Relaxed crystal structures

Tl2Ti2O7 (Fd-3m), relaxed in HSE06:
{"group": "Fd-3m", "origin": 2, "cell": {"a": 10.081}, "sites": [["Tl", "16c", 0, 0, 0], ["Ti", "16d", 0.5, 0.5, 0.5], ["O", "8a", 0.125, 0.125, 0.125], ["O", "48f", 0.4224, 0.125, 0.125]]}

PdTiO3 (Cmmm), relaxed in HSE06:
{"group": "Cmmm", "cell": {"a": 7.563, "b": 10.004, "c": 2.961}, "sites": [["Ti", "4f", 0.25, 0.25, 0.5], ["Pd", "2a", 0, 0, 0], ["Pd", "2b", 0.5, 0, 0], ["O", "8p", 0.1756, 0.1436, 0], ["O", "4j", 0, 0.3528, 0.5]]}

AgTiO3 (Cmmm), relaxed in HSE06:
{"group": "Cmmm", "cell": {"a": 7.248, "b": 10.506, "c": 3.051}, "sites": [["Ti", "4f", 0.25, 0.25, 0.5], ["Ag", "2a", 0, 0, 0], ["Ag", "2c", 0.5, 0, 0.5], ["O", "8p", 0.1977, 0.1315, 0], ["O", "4j", 0, 0.2983, 0.5]]}

AuTiO3 (Cmmm), relaxed in HSE06:
{"group": "Cmmm", "cell": {"a": 7.332, "b": 10.461, "c": 3.052}, "sites": [["Ti", "4f", 0.25, 0.25, 0.5], ["Au", "2a", 0, 0, 0], ["Au", "2c", 0.5, 0, 0.5], ["O", "8p", 0.1886, 0.1362, 0], ["O", "4j", 0, 0.3069, 0.5]]}

PdTiO4 (Cmmm), relaxed in HSE06:
{"group": "Cmmm", "cell": {"a": 6.45, "b": 6.38, "c": 3.016}, "sites": [["Ti", "2a", 0, 0, 0], ["Pd", "2c", 0.5, 0, 0.5], ["O", "4g", 0.3045, 0, 0], ["O", "4j", 0, 0.1915, 0.5]]}

PtTi3O8 (Pmmm), relaxed in HSE06:
{"group": "Pmmm", "cell": {"a": 6.435, "b": 6.475, "c": 2.998}, "sites": [["Pt", "1a", 0, 0, 0], ["Ti", "1f", 0.5, 0.5, 0], ["Ti", "1d", 0.5, 0, 0.5], ["Ti", "1g", 0, 0.5, 0.5], ["O", "2i", 0.3079, 0, 0], ["O", "2k", 0.1939, 0.5, 0], ["O", "2n", 0, 0.1982, 0.5], ["O", "2p", 0.5, 0.3059, 0.5]]}

Pt2TiO6 (Cmmm), relaxed in HSE06:
{"group": "Cmmm", "cell": {"a": 6.423, "b": 19.25, "c": 3.081}, "sites": [["Ti", "2a", 0, 0, 0], ["Ti", "2c", 0.5, 0, 0.5], ["Pt", "4i", 0, 0.3331, 0], ["Pt", "4j", 0, 0.1663, 0.5], ["O", "4g", 0.3076, 0, 0], ["O", "8p", 0.3071, 0.3337, 0], ["O", "4j", 0, 0.0633, 0.5], ["O", "4j", 0, 0.2689, 0.5], ["O", "4j", 0, 0.3986, 0.5]]}

Pt2TiO6 (P2/m), relaxed in HSE06:
{"group": "P2/m", "cell": {"a": 6.402, "b": 3.071, "c": 10.085, "beta": 107.44}, "sites": [["Ti", "1a", 0, 0, 0], ["Ti", "1e", 0.5, 0.5, 0], ["Pt", "2m", 0.3331, 0, 0.6657], ["Pt", "2n", 0.1668, 0.5, 0.3328], ["O", "2m", 0.3109, 0, 0.0066], ["O", "2m", 0.6521, 0, 0.6913], ["O", "2m", 0.0149, 0, 0.6437], ["O", "2n", 0.0479, 0.5, 0.1268], ["O", "2n", 0.3014, 0.5, 0.5373], ["O", "2n", 0.38, 0.5, 0.7969]]}

PdTi3O8 (Pmmm), relaxed in HSE06:
{"group": "Pmmm", "cell": {"a": 6.451, "b": 12.895, "c": 2.976}, "sites": [["Pd", "1a", 0, 0, 0], ["Pd", "1d", 0.5, 0, 0.5], ["Ti", "2n", 0, 0.2504, 0.5], ["Ti", "2o", 0.5, 0.2493, 0], ["Ti", "1e", 0, 0.5, 0], ["Ti", "1h", 0.5, 0.5, 0.5], ["O", "2i", 0.3043, 0, 0], ["O", "2n", 0, 0.0987, 0.5], ["O", "4y", 0.1941, 0.2504, 0], ["O", "2p", 0.5, 0.1525, 0.5], ["O", "2p", 0.5, 0.3462, 0.5], ["O", "2k", 0.306, 0.5, 0], ["O", "2n", 0, 0.4032, 0.5]]}

PdTi3O8 (P2/m), relaxed in HSE06:
{"group": "P2/m", "cell": {"a": 6.445, "b": 2.975, "c": 12.895, "beta": 90.76}, "sites": [["Pd", "1a", 0, 0, 0], ["Pd", "1e", 0.5, 0.5, 0], ["Ti", "2n", -0.0004, 0.5, 0.2505], ["Ti", "2m", 0.4997, 0, 0.2492], ["Ti", "1c", 0, 0, 0.5], ["Ti", "1h", 0.5, 0.5, 0.5], ["O", "2m", 0.3041, 0, 0.9839], ["O", "2n", 0.0124, 0.5, 0.0988], ["O", "2n", 0.4838, 0.5, 0.1524], ["O", "2n", 0.5004, 0.5, 0.3462], ["O", "2m", 0.8013, 0, 0.2478], ["O", "2m", 0.1896, 0, 0.2534], ["O", "2m", 0.3059, 0, 0.4989], ["O", "2n", 0.9956, 0.5, 0.4031]]}

PdTi3O8 (Pmmm), relaxed in HSE06:
{"group": "Pmmm", "cell": {"a": 2.978, "b": 6.427, "c": 6.468}, "sites": [["Pd", "1a", 0, 0, 0], ["Ti", "1d", 0.5, 0, 0.5], ["Ti", "1f", 0.5, 0.5, 0], ["Ti", "1g", 0, 0.5, 0.5], ["O", "2m", 0, 0.3069, 0], ["O", "2n", 0, 0.1938, 0.5], ["O", "2s", 0.5, 0, 0.1968], ["O", "2t", 0.5, 0.5, 0.3058]]}

TiIr2O5 (Cc), relaxed in HSEsol:
{"group": "Cc", "cell": {"a": 9.634, "b": 5.208, "c": 7.153, "beta": 109.6}, "sites": [["Ir", "4a", 0, -0.0009, 0], ["Ir", "4a", 0.1167, 0.5025, 0.2223], ["Ti", "4a", 0.8654, 0.5124, 0.2877], ["O", "4a", 0.0928, 0.6664, 0.4654], ["O", "4a", 0.9184, 0.6521, 0.0586], ["O", "4a", 0.1958, 0.8443, 0.1687], ["O", "4a", 0.8092, 0.8282, 0.3482], ["O", "4a", -0.0037, 0.193, 0.2471]]}

Pd2TiO4 (P2/m), relaxed in HSE06:
{"group": "P2/m", "cell": {"a": 6.277, "b": 3.005, "c": 16.966, "beta": 89.04}, "sites": [["Pd", "2m", 0.8705, 0, 0.078], ["Pd", "2n", 0.3713, 0.5, 0.0769], ["Pd", "2m", 0.6219, 0, 0.2313], ["Pd", "2n", 0.1227, 0.5, 0.2324], ["Ti", "2n", 0.7613, 0.5, 0.4017], ["Ti", "2m", 0.2579, 0, 0.4082], ["O", "2n", 0.0584, 0.5, 0.116], ["O", "2n", 0.6825, 0.5, 0.0401], ["O", "2n", 0.807, 0.5, 0.2766], ["O", "2n", 0.4318, 0.5, 0.1924], ["O", "2n", 0.2426, 0.5, 0.34], ["O", "2n", 0.2586, 0.5, 0.486], ["O", "2m", 0.9479, 0, 0.4054], ["O", "2m", 0.5607, 0, 0.3972]]}

Pd2TiO4 (P2/m), relaxed in HSEsol:
{"group": "P2/m", "cell": {"a": 6.231, "b": 2.978, "c": 16.785, "beta": 88.98}, "sites": [["Pd", "2m", 0.8708, 0, 0.0778], ["Pd", "2n", 0.3715, 0.5, 0.0767], ["Pd", "2m", 0.6227, 0, 0.2306], ["Pd", "2n", 0.1233, 0.5, 0.232], ["Ti", "2n", 0.761, 0.5, 0.4005], ["Ti", "2m", 0.2577, 0, 0.4085], ["O", "2n", 0.059, 0.5, 0.1154], ["O", "2n", 0.6824, 0.5, 0.0403], ["O", "2n", 0.8087, 0.5, 0.2756], ["O", "2n", 0.4323, 0.5, 0.1924], ["O", "2n", 0.2433, 0.5, 0.3394], ["O", "2n", 0.2592, 0.5, 0.4863], ["O", "2m", 0.9486, 0, 0.4049], ["O", "2m", 0.5611, 0, 0.3964]]}

PdO (P42/mmc), relaxed in HSE06:
{"group": "P4_2/mmc", "cell": {"a": 3.058, "c": 5.291}, "sites": [["Pd", "2c", 0, 0.5, 0], ["O", "2e", 0, 0, 0.25]]}

Pd3TiO5 (P2/m), relaxed in HSE06:
{"group": "P2/m", "cell": {"a": 6.252, "b": 3.016, "c": 22.39, "beta": 97.4}, "sites": [["Pd", "2m", 0.9003, 0, 0.059], ["Pd", "2n", 0.4006, 0.5, 0.0589], ["Pd", "2m", 0.7021, 0, 0.1775], ["Pd", "2n", 0.2029, 0.5, 0.1766], ["Pd", "2m", 0.5149, 0, 0.2947], ["Pd", "2n", 0.016, 0.5, 0.2956], ["Ti", "2n", 0.7218, 0.5, 0.4252], ["Ti", "2m", 0.2208, 0, 0.4298], ["O", "2n", 0.1034, 0.5, 0.0872], ["O", "2n", 0.6971, 0.5, 0.0307], ["O", "2n", 0.9048, 0.5, 0.2067], ["O", "2n", 0.4994, 0.5, 0.1483], ["O", "2n", 0.7176, 0.5, 0.3295], ["O", "2n", 0.3096, 0.5, 0.2649], ["O", "2n", 0.179, 0.5, 0.3779], ["O", "2n", 0.2529, 0.5, 0.4894], ["O", "2m", 0.91, 0, 0.4278], ["O", "2m", 0.5197, 0, 0.4216]]}

Pd3TiO5 (P2/m), relaxed in HSE06:
{"group": "P2/m", "cell": {"a": 6.27, "b": 3.012, "c": 33.301, "beta": 86.99}, "sites": [["Pd", "1a", 0, 0, 0], ["Pd", "1e", 0.5, 0.5, 0], ["Pd", "2m", 0.7236, 0, 0.0785], ["Pd", "2n", 0.2237, 0.5, 0.0785], ["Pd", "2m", 0.4473, 0, 0.1571], ["Pd", "2n", 0.9477, 0.5, 0.157], ["Pd", "2m", 0.1718, 0, 0.2361], ["Pd", "2n", 0.6737, 0.5, 0.2355], ["Pd", "2m", 0.9084, 0, 0.315], ["Pd", "2n", 0.4098, 0.5, 0.3147], ["Ti", "2n", 0.0366, 0.5, 0.4025], ["Ti", "2m", 0.5326, 0, 0.404], ["Ti", "1c", 0, 0, 0.5], ["Ti", "1h", 0.5, 0.5, 0.5], ["O", "2n", 0.1853, 0.5, 0.0187], ["O", "2n", 0.9089, 0.5, 0.0972], ["O", "2n", 0.5384, 0.5, 0.0598], ["O", "2n", 0.6325, 0.5, 0.1758], ["O", "2n", 0.2622, 0.5, 0.1383], ["O", "2n", 0.356, 0.5, 0.2553], ["O", "2n", 0.9878, 0.5, 0.2168], ["O", "2n", 0.0882, 0.5, 0.3387], ["O", "2n", 0.7236, 0.5, 0.2945], ["O", "2n", 0.5213, 0.5, 0.3688], ["O", "2n", 0.5241, 0.5, 0.4422], ["O", "2m", 0.2201, 0, 0.4042], ["O", "2m", 0.8365, 0, 0.4003], ["O", "2n", 0.0077, 0.5, 0.4614], ["O", "2m", 0.3037, 0, 0.4991]]}

Pd3TiO5 (Cmmm), relaxed in HSE06:
{"group": "Cmmm", "cell": {"a": 6.319, "b": 22.603, "c": 2.993}, "sites": [["Ti", "2a", 0, 0, 0], ["Ti", "2c", 0.5, 0, 0.5], ["Pd", "4i", 0, 0.1272, 0], ["Pd", "4i", 0, 0.3611, 0], ["Pd", "4f", 0.25, 0.25, 0.5], ["O", "4g", 0.2982, 0, 0], ["O", "4j", 0, 0.0596, 0.5], ["O", "4j", 0, 0.1871, 0.5], ["O", "4j", 0, 0.3027, 0.5], ["O", "4j", 0, 0.4169, 0.5]]}
